Relaxed structures from a DFT study of these cases:
- an O vacancy with added 2 H near the interface of amorphous HfO2 on amorphous InGaZnO4
- an O vacancy near the interface of amorphous HfO2 on amorphous InGaZnO4

They can include metastable forms and reference structures, such as a clean host or a free molecule. Learned potentials proposed many of the starting structures, and made any amorphous part.

A periodic cell (Ga20H2Hf40In20O159Zn20), relaxed in r2SCAN:
261
Lattice="11 0 0 0 11 0 0 0 26.3517" pbc="T T T"
O 7.851 1.061 0.058
O 6.018 8.424 0.117
In 1.692 9.334 0.239
O 4.362 5.714 0.404
O 5.125 0.126 0.479
Ga 0.846 4.353 0.72
O 3.407 8.283 0.655
O 10.337 5.596 0.848
In 9.515 2.19 0.878
Zn 5.177 2.065 1.004
O 0.207 7.948 1.141
O 7.596 9.805 1.537
Zn 6.921 7.529 1.627
O 7.144 5.47 1.677
In 4.799 9.598 1.83
O 0.705 10.302 1.845
In 1.853 1.062 1.902
In 9.663 9.562 1.867
O 0.683 2.837 1.953
O 1.801 5.374 2.024
Zn 7.217 0.633 2.063
In 3.603 6.619 2.135
O 3.616 2.197 2.238
Ga 8.968 5.54 2.196
O 6.561 2.477 2.347
O 8.744 7.486 2.307
Ga 0.645 6.809 2.538
O 9.198 0.905 2.628
O 9.186 3.697 2.612
O 5.277 7.779 2.814
Zn 6.148 4.275 2.918
O 3.159 10.46 2.868
Zn 2.974 3.834 2.979
O 1.986 7.853 3.203
O 5.812 10.885 3.401
O 4.49 5.036 3.502
O 10.41 5.96 3.639
Ga 1.572 9.637 3.615
Zn 4.204 0.961 3.73
Zn 8.081 2.51 3.801
In 0.067 3.875 3.756
O 10.278 9.313 3.962
O 1.161 0.604 4.055
In 10.108 0.443 4.537
O 7.563 5.983 4.54
In 9.013 7.611 4.517
O 1.947 3.92 4.636
In 5.629 7.092 4.761
Ga 6.752 10.355 4.868
O 6.747 3.274 5.035
O 7.161 8.611 5.022
O 8.103 0.656 5.215
O 10.176 2.683 5.185
O 3.493 6.746 5.255
O 3.699 1.673 5.455
O 1.945 9.448 5.596
In 3.576 4.697 5.703
Ga 7.23 4.806 5.921
In 1.899 0.754 6.022
Zn 5.41 2.205 6.085
Ga 2.909 8.048 6.343
O 5.923 0.107 6.364
O 5.589 5.549 6.43
O 9.945 7.541 6.446
O 10.878 10.936 6.472
Zn 0.161 9.014 6.673
O 4.679 8.528 6.81
Ga 10.659 3.158 6.904
Ga 7.746 0.995 7.048
O 8.37 4.89 7.379
O 0.126 4.86 7.501
Ga 4.739 10.235 7.476
O 1.036 2.003 7.606
Ga 9.737 6.139 7.588
O 9.241 2.21 7.726
O 6.504 2.263 7.72
Zn 5.55 7.022 7.732
H 3.252 10.783 7.686
O 3.136 4.387 7.818
O 2.006 7.694 7.945
O 8.44 10.666 8.126
Zn 1.723 5.745 8.349
In 10.402 0.531 8.48
O 7.22 7.287 8.661
O 0.328 9.572 8.759
Zn 2.215 2.825 8.854
In 7.918 3.411 8.934
O 5.626 10.351 9.07
Ga 4.564 4.336 9.151
In 7.456 9.232 9.219
O 4.644 6.215 9.28
Zn 5.664 1.297 9.445
O 10.122 6.738 9.36
Ga 2.042 9.106 9.448
O 4.105 2.534 9.458
O 6.276 4.376 10.042
O 3.727 8.634 10.018
Ga 10.555 8.44 10.056
O 7.306 1.85 10.297
O 2.232 5.547 10.285
O 10.15 1.036 10.469
In 6.489 6.534 10.545
O 2.261 10.818 10.543
O 9.078 3.949 10.594
Ga 3.434 6.893 10.598
O 9.062 9.245 10.711
O 1.587 2.641 10.758
Ga 9.7 5.656 10.814
O 1.179 8.146 10.91
Ga 4.912 9.783 11.049
O 6.451 8.708 11.093
O 5.128 0.602 11.342
H 2.543 10.329 11.338
In 8.391 0.478 11.391
In 3.481 1.799 11.469
Zn 0.684 0.687 11.575
Ga 1.756 4.303 11.647
Zn 6.779 3.177 11.724
O 8.269 6.434 11.668
O 0.026 5.084 11.934
O 4.735 6.64 11.945
O 3.631 3.882 11.973
In 9.773 3.175 12.465
O 0.264 10.009 12.604
In 8.551 8.431 12.68
O 4.086 9.345 12.692
O 7.959 2.069 12.917
Ga 4.559 5.094 12.903
Ga 1.024 8.366 12.921
O 8.063 10.461 13.145
O 2.671 0.996 13.232
O 10.866 1.621 13.217
O 6.261 4.398 13.174
O 10.404 7.456 13.31
O 2.012 6.757 13.358
Zn 5.441 8.175 13.384
O 1.392 3.933 13.555
Zn 7.759 5.74 13.707
O 7.139 7.553 13.855
O 9.426 4.587 13.989
Zn 10.354 10.774 14.034
Hf 0.268 5.697 14.084
Zn 3.3 10.306 14.142
Hf 1.543 2.133 14.449
Hf 7.493 0.945 14.687
O 4.267 5.478 14.691
O 1.828 8.864 14.732
O 5.728 2.243 15.117
Hf 2.986 7.148 15.212
O 4.703 8.214 15.257
Hf 5.679 4.217 15.436
O 0.76 0.347 15.536
O 9.069 10.916 15.465
O 8.535 2.377 15.731
O 7.354 5.193 15.668
O 6.143 10.817 15.749
O 2.987 2.633 15.827
O 1.668 5.661 15.777
O 0.215 2.84 15.888
O 10.234 6.033 15.868
O 3.409 10.72 16.025
Hf 9.206 4.301 16.186
Hf 4.572 1.244 16.54
Hf 10.119 1.222 16.622
Hf 5.834 9.016 16.736
Hf 1.319 9.726 16.709
O 7.532 8.074 16.907
O 2.414 7.847 17.1
O 10.814 8.266 17.124
Hf 1.802 3.364 17.443
O 5.403 4.289 17.362
Hf 0.614 6.416 17.416
O 10.891 4.339 17.633
O 10.505 10.612 17.838
O 5.091 7.397 17.881
O 8.319 4.645 17.952
O 5.881 1.475 18.053
Hf 9.049 8.777 18.127
Hf 6.748 6.111 18.164
O 9.343 1.999 18.319
O 3.486 2.285 18.263
O 2.293 10.262 18.322
O 1.036 1.938 18.537
O 2.119 5.161 18.521
O 5.122 9.918 18.494
O 7.979 10.42 18.58
Hf 3.558 8.502 18.994
Hf 5.226 3.216 19.169
O 8.115 7.207 19.189
Hf 9.829 3.81 19.302
O 10.593 6.135 19.294
Hf 9.658 0.436 19.652
Hf 2.56 0.843 19.662
O 5.842 5.306 19.71
O 1.67 7.786 19.662
Hf 6.316 0.247 19.751
O 9.982 8.921 19.972
O 6.851 2.518 20.177
O 4.562 1.275 20.365
Hf 1.391 5.78 20.35
O 8.628 4.802 20.527
O 0.517 0.178 20.585
O 4.266 7.602 20.639
O 2.997 9.934 20.598
O 0.448 4.032 20.68
O 9.689 2.227 20.773
O 4.154 3.838 20.781
O 8.103 0.184 20.939
Hf 9.261 6.717 20.897
Hf 0.797 9.131 21.022
O 2.266 2.003 21.353
O 5.978 9.925 21.438
Hf 4.671 5.728 21.586
Hf 7.548 3.555 21.747
O 0.166 7.029 21.729
Hf 0.383 2.254 21.872
O 7.904 7.837 21.855
O 2.545 5.944 21.969
Hf 4.174 9.237 22.246
Hf 4.119 2.339 22.313
O 6.508 5.208 22.285
Hf 7.892 9.785 22.402
O 2.071 8.699 22.59
O 10.061 9.565 22.559
O 4.017 0.236 22.832
O 8.957 5.641 22.842
O 6.151 2.43 22.871
O 5.074 7.395 23.076
O 4.14 4.296 23.197
O 8.7 2.904 23.28
O 0.597 0.825 23.438
Hf 1.522 6.97 23.438
O 0.402 3.42 23.502
Hf 7.253 6.726 23.551
O 8.495 0.115 24.018
O 7.237 8.762 24.12
O 3.241 2.134 24.285
Hf 9.67 4.443 24.358
Hf 10.384 10.428 24.369
O 3.951 9.278 24.494
O 6.097 0.312 24.576
Hf 7.284 2.006 24.588
O 0.091 6.036 24.59
O 2.945 6.349 24.683
Hf 4.099 0.252 24.868
O 5.893 5.859 24.875
O 0.596 8.641 24.883
Hf 1.178 2.078 24.994
Hf 3.971 4.355 25.162
O 8.493 6.352 25.236
Hf 4.578 7.432 25.29
O 8.212 3.618 25.626
O 5.54 3.077 25.719
Hf 7.256 10.03 25.794
O 10.766 0.821 25.901
O 10.729 3.357 25.897
Hf 10.15 7.28 25.868
O 9.286 9.255 25.913
O 2.237 3.704 26.011
O 2.352 0.402 26.108
Zn 6.81 4.829 26.248

A periodic cell (Ga20H2Hf40In20O159Zn20), relaxed in r2SCAN:
261
Lattice="11 0 0 0 11 0 0 0 26.3517" pbc="T T T"
O 7.889 1.091 0.054
O 6.065 8.432 0.114
In 1.736 9.34 0.24
O 5.206 0.12 0.447
O 4.395 5.737 0.43
Ga 0.88 4.397 0.7
O 3.449 8.293 0.681
In 9.562 2.193 0.883
O 10.368 5.618 0.855
Zn 5.268 2.066 0.954
O 0.225 7.987 1.142
O 7.658 9.82 1.526
Zn 6.981 7.522 1.599
O 7.188 5.452 1.69
In 1.898 1.101 1.85
In 4.869 9.602 1.808
In 9.719 9.583 1.871
O 0.774 10.331 1.868
O 0.76 2.897 1.964
O 1.846 5.442 1.975
Zn 7.302 0.64 2.057
O 3.654 2.247 2.094
Ga 9.011 5.554 2.211
In 3.668 6.623 2.207
O 8.787 7.487 2.298
O 6.584 2.431 2.386
Ga 0.69 6.845 2.528
O 9.226 3.705 2.628
O 9.279 0.913 2.655
O 5.366 7.787 2.795
O 3.252 10.566 2.781
Zn 2.944 3.82 2.891
Zn 6.221 4.24 2.927
O 2.02 7.908 3.183
O 5.876 10.885 3.368
O 4.519 4.911 3.454
Zn 4.351 1.094 3.593
O 10.466 5.979 3.636
Ga 1.73 9.719 3.571
In 0.086 3.88 3.773
Zn 8.192 2.468 3.851
O 10.297 9.319 3.943
O 1.233 0.701 4.067
O 7.647 6.022 4.543
In 9.107 7.626 4.525
In 10.218 0.378 4.611
O 1.961 4.07 4.562
In 5.771 7.216 4.774
Ga 6.856 10.4 4.816
O 6.825 3.314 5.008
O 3.668 6.814 4.967
O 7.283 8.672 4.988
O 8.203 0.682 5.226
O 3.807 2.036 5.2
O 10.197 2.655 5.183
O 2.281 9.631 5.411
In 3.663 4.77 5.539
Ga 7.255 4.85 5.906
In 2.115 0.805 5.974
Zn 5.482 2.195 6.021
Ga 2.966 8.056 6.076
O 5.989 0.13 6.274
O 5.621 5.621 6.342
O 9.852 7.522 6.502
O 0.028 10.726 6.508
O 4.718 8.546 6.687
Ga 10.627 3.066 6.931
Zn 0.315 8.794 6.864
Ga 7.729 0.97 7.07
H 3.638 0.543 7.212
O 1.736 7.412 7.269
O 8.318 4.88 7.413
Ga 4.722 10.275 7.367
O 1.049 1.955 7.529
O 0.048 4.772 7.453
O 3.26 4.48 7.573
Ga 9.725 6.095 7.605
O 6.468 2.251 7.683
Zn 5.452 7.02 7.729
O 9.211 2.15 7.761
H 2.889 9.697 7.9
Zn 1.739 5.616 8.043
O 8.418 10.599 8.089
In 10.393 0.367 8.435
O 7.113 7.281 8.678
In 7.778 3.432 8.92
O 0.451 9.465 8.884
O 5.581 10.395 8.968
Zn 2.038 2.234 9.122
Ga 4.188 4.503 9.247
In 7.423 9.215 9.228
O 4.447 6.421 9.265
Ga 2.291 9.767 9.341
Zn 5.481 1.338 9.431
O 10.149 6.655 9.361
O 3.936 2.638 9.532
O 6.068 4.448 10.001
O 2.152 0.393 10.142
O 2.356 5.339 10.124
Ga 10.747 8.306 10.13
O 7.16 1.892 10.26
O 3.566 8.818 10.259
O 10.097 0.931 10.398
In 6.283 6.577 10.542
O 8.94 3.927 10.62
Ga 3.106 7.043 10.625
O 9.145 9.07 10.627
Ga 9.573 5.643 10.803
O 1.373 2.667 10.93
O 1.286 7.853 11.057
O 6.433 8.765 11.087
Ga 4.863 9.796 11.211
O 5.044 0.621 11.322
In 8.319 0.58 11.342
Zn 0.669 0.61 11.526
In 3.383 1.793 11.547
Ga 1.676 4.335 11.642
O 8.127 6.407 11.63
Zn 6.747 3.291 11.68
O 10.959 5.137 11.898
O 4.534 6.677 11.909
O 3.48 3.857 12.141
In 9.801 3.183 12.468
O 0.272 9.944 12.532
In 8.51 8.42 12.562
O 7.903 2.114 12.874
Ga 4.459 5.152 12.896
Ga 1.013 8.307 12.948
O 4.258 9.399 12.91
O 8.039 10.475 13.036
O 6.18 4.461 13.15
O 10.769 1.537 13.19
O 2.595 0.966 13.287
O 10.351 7.453 13.332
O 1.983 6.68 13.423
O 1.179 3.895 13.582
Zn 5.51 8.203 13.577
Zn 7.733 5.738 13.7
O 7.205 7.571 13.885
Zn 10.268 10.702 13.938
O 9.37 4.573 13.987
Hf 0.203 5.698 14.111
Zn 3.228 10.315 14.19
Hf 1.425 2.099 14.458
Hf 7.407 0.94 14.622
O 4.242 5.489 14.716
O 1.813 8.835 14.735
O 5.644 2.234 15.08
Hf 2.961 7.117 15.256
Hf 5.655 4.213 15.412
O 4.694 8.166 15.39
O 8.967 10.864 15.38
O 0.664 0.299 15.51
O 8.424 2.338 15.706
O 7.333 5.171 15.67
O 6.08 10.806 15.733
O 2.876 2.594 15.834
O 1.632 5.638 15.811
O 0.087 2.783 15.916
O 10.186 5.998 15.896
O 3.328 10.717 16.082
Hf 9.177 4.25 16.194
Hf 4.519 1.241 16.535
Hf 9.996 1.146 16.562
Hf 1.291 9.721 16.722
Hf 5.835 9.029 16.804
O 7.509 8.028 16.938
O 2.381 7.835 17.131
O 10.786 8.246 17.129
O 5.37 4.282 17.345
Hf 0.585 6.399 17.434
Hf 1.76 3.343 17.468
O 10.878 4.329 17.643
O 10.473 10.597 17.817
O 5.854 1.472 18.037
O 8.303 4.615 17.962
O 5.09 7.409 17.956
Hf 9.033 8.747 18.144
Hf 6.744 6.105 18.158
O 9.329 1.982 18.288
O 3.465 2.271 18.257
O 2.23 10.25 18.362
O 2.106 5.137 18.542
O 5.086 9.937 18.527
O 1.022 1.973 18.647
O 7.948 10.396 18.556
Hf 3.538 8.499 19.019
Hf 5.209 3.214 19.153
O 8.117 7.18 19.207
Hf 9.825 3.785 19.302
O 10.591 6.128 19.313
Hf 9.67 0.426 19.634
Hf 6.311 0.259 19.75
Hf 2.554 0.84 19.68
O 5.846 5.286 19.711
O 1.669 7.773 19.695
O 9.98 8.932 19.976
O 6.841 2.507 20.158
O 4.557 1.282 20.37
Hf 1.39 5.767 20.367
O 8.643 4.788 20.545
O 0.509 0.174 20.608
O 2.996 9.932 20.618
O 0.428 4.035 20.713
O 4.264 7.606 20.668
O 9.691 2.208 20.752
O 4.151 3.84 20.784
O 8.114 0.177 20.917
Hf 9.267 6.704 20.917
Hf 0.796 9.128 21.041
O 2.267 1.999 21.376
O 5.987 9.937 21.445
Hf 4.679 5.729 21.589
Hf 7.527 3.555 21.727
O 0.171 7.03 21.748
Hf 0.378 2.246 21.864
O 7.911 7.849 21.856
O 2.552 5.938 21.982
Hf 4.122 2.346 22.314
O 6.522 5.221 22.286
Hf 4.188 9.234 22.255
Hf 7.906 9.796 22.397
O 2.083 8.699 22.606
O 10.082 9.562 22.573
O 4.03 0.239 22.834
O 6.157 2.433 22.864
O 8.97 5.676 22.862
O 5.097 7.404 23.091
O 8.71 2.923 23.247
O 4.16 4.306 23.204
O 0.612 0.833 23.448
Hf 1.54 6.97 23.448
O 0.408 3.417 23.504
Hf 7.258 6.748 23.558
O 8.53 0.135 24.014
O 7.26 8.784 24.119
O 3.267 2.141 24.292
Hf 9.697 4.446 24.34
Hf 10.411 10.433 24.374
O 3.971 9.284 24.51
O 6.134 0.328 24.551
Hf 7.312 2.023 24.57
O 0.104 6.041 24.602
O 2.968 6.358 24.697
Hf 4.135 0.26 24.86
O 5.902 5.862 24.882
O 0.625 8.646 24.895
Hf 1.207 2.094 24.987
Hf 4.011 4.376 25.17
O 8.492 6.385 25.26
Hf 4.593 7.44 25.317
O 8.249 3.635 25.605
O 5.592 3.093 25.692
Hf 7.285 10.053 25.787
O 10.811 0.832 25.924
O 10.756 3.371 25.908
Hf 10.164 7.294 25.875
O 9.316 9.276 25.907
O 2.261 3.731 25.991
O 2.387 0.401 26.094
Zn 6.871 4.865 26.238

A periodic cell (Ga20H2Hf40In20O159Zn20), relaxed in r2SCAN:
261
Lattice="11 0 0 0 11 0 0 0 26.3517" pbc="T T T"
O 7.889 1.09 0.053
O 6.065 8.431 0.113
In 1.737 9.339 0.239
O 5.205 0.119 0.447
O 4.395 5.737 0.43
Ga 0.88 4.396 0.7
O 3.449 8.292 0.681
In 9.562 2.193 0.882
O 10.368 5.618 0.855
Zn 5.268 2.065 0.954
O 0.225 7.987 1.141
O 7.658 9.819 1.525
Zn 6.981 7.522 1.599
O 7.189 5.452 1.689
In 1.898 1.099 1.849
In 4.867 9.601 1.808
In 9.719 9.583 1.87
O 0.774 10.33 1.867
O 0.761 2.896 1.964
O 1.846 5.441 1.975
Zn 7.302 0.639 2.056
O 3.654 2.245 2.094
Ga 9.011 5.554 2.21
In 3.668 6.622 2.207
O 8.787 7.487 2.298
O 6.585 2.431 2.385
Ga 0.69 6.844 2.526
O 9.226 3.704 2.627
O 9.279 0.913 2.654
O 5.366 7.786 2.795
O 3.251 10.565 2.783
Zn 2.944 3.818 2.89
Zn 6.221 4.239 2.926
O 2.019 7.907 3.183
O 5.876 10.885 3.367
O 4.518 4.909 3.453
Zn 4.351 1.093 3.593
O 10.466 5.978 3.635
Ga 1.727 9.717 3.572
Zn 8.192 2.468 3.85
In 0.086 3.879 3.773
O 10.3 9.319 3.942
O 1.233 0.701 4.067
O 7.649 6.023 4.543
In 9.108 7.626 4.524
In 10.218 0.379 4.61
O 1.96 4.069 4.561
In 5.772 7.216 4.774
Ga 6.856 10.4 4.815
O 6.825 3.314 5.008
O 3.669 6.812 4.964
O 7.284 8.673 4.987
O 8.203 0.682 5.225
O 3.808 2.038 5.199
O 10.196 2.655 5.183
O 2.275 9.627 5.412
In 3.664 4.767 5.537
Ga 7.256 4.85 5.905
In 2.115 0.805 5.973
Zn 5.483 2.195 6.021
Ga 2.966 8.053 6.073
O 5.988 0.13 6.274
O 5.622 5.62 6.341
O 9.855 7.523 6.501
O 0.027 10.727 6.507
O 4.719 8.544 6.682
Ga 10.627 3.066 6.93
Zn 0.319 8.795 6.86
Ga 7.729 0.97 7.069
H 3.635 0.539 7.207
O 1.738 7.411 7.269
O 8.319 4.881 7.412
Ga 4.721 10.273 7.366
O 1.049 1.955 7.529
O 0.05 4.772 7.452
O 3.262 4.479 7.572
Ga 9.727 6.095 7.603
O 6.468 2.251 7.682
Zn 5.452 7.019 7.728
O 9.212 2.15 7.76
H 2.895 9.693 7.902
Zn 1.74 5.615 8.043
O 8.418 10.599 8.088
In 10.393 0.367 8.434
O 7.113 7.281 8.676
In 7.779 3.432 8.919
O 0.453 9.465 8.882
O 5.581 10.394 8.966
Zn 2.039 2.234 9.121
Ga 4.19 4.502 9.245
In 7.424 9.215 9.227
O 4.448 6.421 9.264
Ga 2.292 9.766 9.342
Zn 5.482 1.337 9.43
O 10.15 6.654 9.359
O 3.937 2.637 9.531
O 6.069 4.448 9.999
O 2.153 0.392 10.141
O 2.357 5.339 10.123
Ga 10.748 8.306 10.127
O 7.161 1.892 10.259
O 3.567 8.818 10.261
O 10.098 0.931 10.398
In 6.284 6.578 10.541
O 8.941 3.927 10.62
Ga 3.107 7.042 10.625
O 9.146 9.07 10.624
Ga 9.575 5.643 10.802
O 1.374 2.667 10.93
O 1.286 7.853 11.055
O 6.435 8.765 11.086
Ga 4.865 9.796 11.213
O 5.045 0.62 11.321
In 8.319 0.581 11.341
Zn 0.67 0.61 11.526
In 3.385 1.792 11.547
Ga 1.677 4.335 11.641
O 8.128 6.407 11.629
Zn 6.749 3.291 11.679
O 10.96 5.137 11.897
O 4.535 6.677 11.907
O 3.481 3.857 12.141
In 9.802 3.182 12.467
O 0.273 9.944 12.531
In 8.511 8.42 12.56
O 7.904 2.114 12.873
Ga 4.46 5.152 12.896
Ga 1.014 8.307 12.947
O 4.261 9.399 12.912
O 8.039 10.475 13.035
O 6.182 4.461 13.149
O 10.77 1.537 13.19
O 2.595 0.965 13.286
O 10.352 7.453 13.33
O 1.984 6.681 13.422
O 1.18 3.894 13.581
Zn 5.513 8.205 13.58
Zn 7.734 5.738 13.699
O 7.207 7.571 13.884
Zn 10.27 10.702 13.937
O 9.37 4.573 13.986
Hf 0.204 5.698 14.11
Zn 3.229 10.315 14.19
Hf 1.426 2.098 14.458
Hf 7.408 0.939 14.621
O 4.244 5.489 14.714
O 1.814 8.835 14.734
O 5.644 2.233 15.079
Hf 2.962 7.118 15.255
Hf 5.656 4.213 15.411
O 4.694 8.166 15.391
O 8.968 10.864 15.378
O 0.664 0.299 15.509
O 8.425 2.338 15.705
O 7.334 5.17 15.669
O 6.081 10.806 15.732
O 2.877 2.595 15.833
O 1.633 5.638 15.81
O 0.088 2.782 15.915
O 10.187 5.997 15.895
O 3.327 10.718 16.081
Hf 9.177 4.25 16.193
Hf 4.52 1.241 16.534
Hf 9.997 1.146 16.561
Hf 1.292 9.721 16.722
Hf 5.837 9.029 16.805
O 7.51 8.027 16.937
O 2.381 7.834 17.131
O 10.786 8.245 17.128
O 5.371 4.282 17.345
Hf 0.586 6.398 17.433
Hf 1.761 3.342 17.468
O 10.879 4.328 17.642
O 10.474 10.596 17.817
O 5.854 1.472 18.036
O 8.303 4.615 17.962
O 5.091 7.408 17.957
Hf 9.034 8.746 18.144
Hf 6.745 6.105 18.158
O 9.33 1.982 18.287
O 3.466 2.27 18.257
O 2.231 10.25 18.361
O 2.106 5.137 18.541
O 5.086 9.937 18.527
O 1.023 1.972 18.647
O 7.948 10.395 18.555
Hf 3.538 8.498 19.019
Hf 5.209 3.213 19.153
O 8.117 7.18 19.207
Hf 9.825 3.785 19.301
O 10.591 6.127 19.313
Hf 9.67 0.426 19.633
Hf 6.311 0.258 19.749
Hf 2.554 0.839 19.68
O 5.846 5.286 19.71
O 1.669 7.772 19.694
O 9.98 8.93 19.976
O 6.842 2.506 20.158
O 4.557 1.282 20.369
Hf 1.391 5.766 20.366
O 8.643 4.788 20.544
O 0.509 0.173 20.607
O 2.996 9.932 20.618
O 0.428 4.035 20.713
O 4.265 7.606 20.668
O 9.691 2.208 20.751
O 4.152 3.839 20.784
O 8.114 0.176 20.916
Hf 9.267 6.704 20.916
Hf 0.796 9.127 21.04
O 2.268 1.998 21.376
O 5.987 9.936 21.445
Hf 4.679 5.728 21.589
Hf 7.527 3.554 21.726
O 0.171 7.029 21.748
Hf 0.378 2.245 21.864
O 7.911 7.848 21.856
O 2.552 5.937 21.982
Hf 4.122 2.345 22.314
O 6.522 5.22 22.286
Hf 4.187 9.234 22.255
Hf 7.906 9.795 22.397
O 2.083 8.698 22.606
O 10.082 9.561 22.573
O 4.03 0.238 22.834
O 6.157 2.432 22.863
O 8.97 5.675 22.862
O 5.097 7.403 23.091
O 8.71 2.923 23.247
O 4.16 4.305 23.204
O 0.612 0.833 23.447
Hf 1.54 6.97 23.447
O 0.408 3.416 23.503
Hf 7.258 6.747 23.557
O 8.53 0.135 24.013
O 7.26 8.784 24.118
O 3.267 2.14 24.292
Hf 9.697 4.445 24.34
Hf 10.411 10.432 24.373
O 3.97 9.283 24.51
O 6.134 0.327 24.551
Hf 7.312 2.022 24.569
O 0.104 6.04 24.602
O 2.968 6.357 24.697
Hf 4.134 0.259 24.859
O 5.902 5.861 24.882
O 0.624 8.645 24.894
Hf 1.207 2.093 24.986
Hf 4.012 4.375 25.169
O 8.492 6.383 25.259
Hf 4.593 7.439 25.317
O 8.249 3.633 25.606
O 5.592 3.092 25.692
Hf 7.285 10.051 25.787
O 10.81 0.832 25.923
O 10.757 3.37 25.908
Hf 10.164 7.293 25.874
O 9.316 9.275 25.906
O 2.261 3.73 25.991
O 2.386 0.4 26.094
Zn 6.871 4.863 26.238
